Relaxed structures from a DFT study of interstitial F in amorphous In-Ga-Zn oxide (In:Ga:Zn = 3:2:1)

They can include metastable forms and reference structures, such as a clean host or a free molecule. Learned potentials proposed many of the starting structures, and made any amorphous part.

A periodic cell (FGa24In36O102Zn12, charge -1), relaxed in r2SCAN:
175
Lattice="12.9798 0 0 0 12.9798 0 0 0 12.9798" pbc="T T T"
O 2.368 3.321 0.036
In 1.557 10.915 0.01
O 1.878 6.781 0.099
O 3.642 11.22 0.151
O 4.497 5.016 0.303
In 8.091 3.354 0.521
In 8.248 7.581 0.529
Ga 10.053 1.129 0.552
O 0.412 9.264 0.582
O 8.204 1.18 0.738
In 10.947 5.044 0.682
In 4.554 2.97 0.756
O 4.316 8.584 0.878
Zn 4.003 0.013 1.092
Ga 0.951 3.754 1.146
O 8.925 5.449 1.088
O 11.183 12.811 1.142
O 10.213 2.892 1.218
O 12.049 6.805 1.197
In 9.931 10.849 1.274
Ga 5.728 5.808 1.533
In 0.229 0.42 1.594
Zn 2.88 7.497 1.609
Ga 4.675 10.175 1.7
O 9.471 8.681 1.799
O 0.822 11.433 1.903
O 6.726 4.154 2.03
O 2.404 0.508 2.125
O 5.403 1.527 2.118
O 0.122 2.398 2.089
O 5.309 11.907 2.093
In 7.057 0.193 2.217
O 8.285 11.522 2.355
O 1.546 4.927 2.489
O 4.272 6.355 2.622
O 6.96 6.824 2.633
In 0.019 9.509 2.677
O 3.949 3.495 2.756
O 11.464 4.827 2.898
O 11.149 10.514 2.908
In 0.036 6.296 3.044
O 1.527 7.886 2.969
O 3.204 10.375 2.954
In 11.337 2.808 3.174
O 5.882 9.639 3.195
In 8.209 5.194 3.253
Ga 3.201 5.031 3.367
In 3.39 1.654 3.54
Zn 6.151 2.849 3.55
Ga 10.057 8.162 3.503
Ga 1.776 11.853 3.525
O 10.49 0.992 3.72
O 11.897 8.004 3.865
O 0.147 0.052 3.972
In 5.655 7.727 3.967
O 7.465 1.327 4.084
In 7.756 10.492 4.088
In 4.638 11.338 4.203
O 9.508 6.492 4.251
In 11.173 12.024 4.299
O 9.335 3.592 4.38
O 0.924 10.416 4.412
In 2.473 9.03 4.636
O 3.058 12.753 4.617
Ga 9.134 1.667 4.727
O 9.11 9.125 4.76
O 6.673 4.35 4.861
Zn 10.91 5.218 4.862
O 3.876 7.548 4.908
O 4.901 1.892 5.001
O 1.958 2.384 5.002
O 6.427 11.818 4.972
F 9.132 12.072 4.958
Ga 0.46 1.345 5.237
O 3.186 4.863 5.213
O 12.908 5.646 5.183
O 12.209 2.719 5.322
Zn 12.658 7.59 5.721
O 6.532 8.381 5.746
O 3.88 10.252 5.809
In 6.401 0.583 6.028
In 1.204 4.159 6.035
Zn 8.408 7.821 6.092
In 5.026 3.713 6.163
O 11.404 11.277 6.207
Zn 3.092 1.097 6.328
O 1.475 8.016 6.254
In 8.297 4.104 6.359
O 9.461 1.812 6.558
In 3.399 6.591 6.634
O 10.466 4.722 6.774
O 11.092 7.754 6.845
O 1.061 0.607 6.887
O 7.96 6.112 6.923
O 6.714 2.426 6.955
O 4.507 0.006 7.26
Ga 4.266 11.154 7.338
O 3.635 2.73 7.393
In 11.289 2.82 7.383
Ga 5.765 8.695 7.362
O 7.752 12.619 7.443
O 5.067 5.311 7.606
In 10.683 9.74 7.59
In 12.635 12.161 7.589
O 2.058 5.387 7.658
Zn 1.539 9.271 7.664
O 8.584 9.304 7.653
O 0.394 3.144 7.833
Ga 10.837 6.225 7.844
Ga 9.501 0.283 7.902
O 4.031 8.181 7.851
O 5.901 10.465 7.915
O 11.366 0.799 8.16
O 12.819 10.161 8.231
Ga 6.722 5.891 8.324
O 2.753 10.689 8.309
Ga 7.774 10.952 8.258
O 7.973 3.982 8.517
O 9.817 11.525 8.645
Ga 7.251 2.283 8.731
O 6.523 7.73 8.742
Ga 0.917 1.665 8.81
In 3.059 4.007 8.938
Zn 4.305 1.046 8.954
O 12.175 5.803 9.007
Zn 0.984 6.373 9.028
O 9.641 6.637 9.212
O 8.722 1.281 9.318
O 1.548 8.164 9.366
O 0.762 12.777 9.396
O 10.761 3.372 9.513
O 2.618 1.923 9.597
In 8.296 8.307 9.661
O 10.694 9.016 9.736
Ga 2.2 11.657 9.75
O 5.89 1.706 9.759
In 3.556 8.425 9.862
O 7.834 10.359 10.096
In 9.07 4.846 10.18
O 7.149 5.738 10.19
O 1.469 4.921 10.346
In 12.841 9.489 10.265
O 3.72 12.481 10.312
Ga 9.811 2.113 10.513
O 0.2 2.118 10.593
In 12.433 4.256 10.646
Zn 10.05 10.837 10.56
O 4.086 4.215 10.669
Ga 10.727 7.278 10.797
O 4.778 9.634 11.009
O 1.702 10.389 10.979
In 12.387 0.16 11.139
O 11.894 11.172 11.14
O 4.285 7.011 11.233
O 12.455 7.717 11.319
O 8.813 3.283 11.517
In 5.774 5.055 11.497
O 10.738 5.473 11.477
Ga 4.595 11.397 11.521
Zn 5.977 1.251 11.625
O 9.101 7.799 11.59
O 10.596 1.033 11.722
In 2.243 1.708 11.66
In 2.797 5.359 11.938
Ga 7.452 10.769 11.895
O 6.226 12.183 11.903
Ga 5.315 8.236 12.323
O 6.267 3.096 12.414
O 9.198 11.099 12.354
O 1.03 0.117 12.523
O 4.127 1.236 12.519
O 12.722 4.259 12.84
O 6.849 9.276 12.803
O 6.424 6.66 12.932
Ga 0.214 7.534 12.978

A periodic cell (FGa24In36O102Zn12, charge -1), relaxed in HSE06:
175
Lattice="12.9798 0 0 0 12.9798 0 0 0 12.9798" pbc="T T T"
O 2.356 3.328 0.024
Ga 0.216 7.544 -0.001
In 1.561 10.918 0.02
O 1.877 6.782 0.08
O 3.632 11.229 0.159
O 4.501 5.005 0.3
Ga 10.053 1.142 0.545
In 8.091 3.358 0.514
In 8.261 7.576 0.489
O 0.43 9.265 0.596
O 8.207 1.191 0.748
In 10.944 5.042 0.685
In 4.562 2.97 0.763
O 4.319 8.6 0.891
Zn 4.001 0.016 1.107
Ga 0.94 3.753 1.141
O 8.927 5.451 1.084
O 11.179 12.827 1.141
O 10.206 2.896 1.221
O 12.061 6.788 1.187
In 9.916 10.856 1.277
Ga 5.724 5.802 1.546
In 0.225 0.413 1.597
Zn 2.874 7.493 1.606
Ga 4.665 10.183 1.724
O 9.466 8.672 1.773
O 0.827 11.441 1.898
O 6.739 4.148 2.033
O 2.405 0.506 2.148
O 5.408 1.527 2.117
O 0.119 2.386 2.073
O 5.312 11.906 2.105
In 7.056 0.202 2.212
O 8.267 11.525 2.338
O 1.537 4.927 2.48
O 4.252 6.341 2.614
O 3.927 3.48 2.746
O 6.926 6.795 2.68
In 0.015 9.515 2.678
O 11.488 4.805 2.887
O 11.155 10.536 2.888
In 0.034 6.297 3.035
O 1.515 7.89 2.969
O 3.207 10.387 2.973
In 11.348 2.795 3.161
O 5.872 9.637 3.217
In 8.201 5.191 3.254
Ga 3.19 5.018 3.361
Ga 10.037 8.138 3.478
Ga 1.782 11.861 3.522
In 3.387 1.656 3.555
Zn 6.163 2.837 3.56
O 10.504 0.997 3.746
O 11.881 8.006 3.841
O 0.15 0.055 3.98
In 5.64 7.731 3.986
O 7.478 1.314 4.085
In 7.745 10.505 4.062
O 9.523 6.467 4.216
In 4.633 11.338 4.223
In 11.19 12.021 4.3
O 9.334 3.599 4.385
O 0.928 10.417 4.391
In 2.461 9.032 4.644
O 3.064 12.756 4.618
Ga 9.141 1.687 4.726
O 9.048 9.091 4.706
Zn 10.919 5.199 4.85
O 6.688 4.323 4.88
O 3.856 7.549 4.904
F 9.153 12.023 4.938
O 4.903 1.895 5.005
O 1.961 2.384 5.018
O 6.425 11.819 4.969
Ga 0.463 1.347 5.245
O 3.181 4.86 5.208
O 12.92 5.648 5.17
O 12.216 2.72 5.319
Zn 12.656 7.594 5.703
O 6.494 8.325 5.781
O 3.864 10.258 5.816
In 6.402 0.578 6.027
In 1.21 4.17 6.03
Zn 8.383 7.833 6.097
In 5.042 3.7 6.18
O 11.431 11.269 6.202
Zn 3.093 1.1 6.337
O 1.467 8.038 6.259
In 8.31 4.108 6.363
O 9.463 1.822 6.556
In 3.423 6.584 6.63
O 10.489 4.725 6.776
O 1.054 0.603 6.889
O 7.985 6.104 6.931
O 11.109 7.763 6.857
O 6.709 2.406 6.961
O 4.504 0 7.264
Ga 4.264 11.15 7.346
O 3.653 2.733 7.417
In 11.296 2.823 7.375
Ga 5.768 8.687 7.398
O 7.759 12.623 7.434
O 5.097 5.33 7.561
O 8.601 9.321 7.636
In 10.698 9.748 7.59
In 12.629 12.17 7.594
O 2.075 5.39 7.656
Zn 1.533 9.268 7.689
O 0.403 3.139 7.819
Ga 10.845 6.23 7.843
Ga 9.503 0.293 7.897
O 4.046 8.151 7.881
O 5.905 10.463 7.909
O 11.366 0.807 8.132
Ga 7.782 10.959 8.243
Ga 6.734 5.9 8.316
O 12.816 10.179 8.25
O 2.757 10.689 8.324
O 8.011 3.955 8.5
O 9.822 11.533 8.623
Ga 7.263 2.274 8.726
Ga 0.911 1.668 8.819
O 6.568 7.732 8.758
In 3.029 3.997 8.946
Zn 4.309 1.055 8.956
O 12.171 5.829 9.029
Zn 0.99 6.372 9.031
O 9.643 6.627 9.21
O 8.733 1.277 9.321
O 1.554 8.167 9.39
O 0.758 12.786 9.394
O 10.776 3.37 9.516
O 2.61 1.928 9.613
In 8.343 8.332 9.641
O 10.68 9.018 9.724
O 5.904 1.7 9.757
Ga 2.191 11.662 9.752
In 3.554 8.405 9.877
O 7.849 10.37 10.081
In 9.069 4.841 10.169
O 7.131 5.674 10.169
In 12.822 9.512 10.274
O 3.706 12.482 10.324
O 1.459 4.917 10.354
Ga 9.816 2.12 10.511
O 0.197 2.117 10.592
O 4.079 4.261 10.645
Zn 10.04 10.856 10.55
In 12.427 4.258 10.655
Ga 10.736 7.261 10.785
O 4.741 9.633 11.021
O 1.662 10.421 10.991
In 12.393 0.169 11.149
O 11.877 11.198 11.117
O 4.292 7.018 11.251
O 12.435 7.759 11.334
O 8.821 3.289 11.515
In 5.766 5.059 11.504
O 10.738 5.467 11.474
Ga 4.58 11.396 11.527
Zn 5.964 1.256 11.622
O 9.104 7.783 11.565
O 10.604 1.043 11.719
In 2.237 1.71 11.67
In 2.795 5.352 11.942
Ga 7.449 10.765 11.88
O 6.217 12.168 11.896
Ga 5.31 8.241 12.336
O 6.267 3.105 12.419
O 9.189 11.086 12.359
O 1.024 0.132 12.529
O 4.117 1.251 12.532
O 12.704 4.246 12.84
O 6.86 9.257 12.763
O 6.425 6.657 12.954
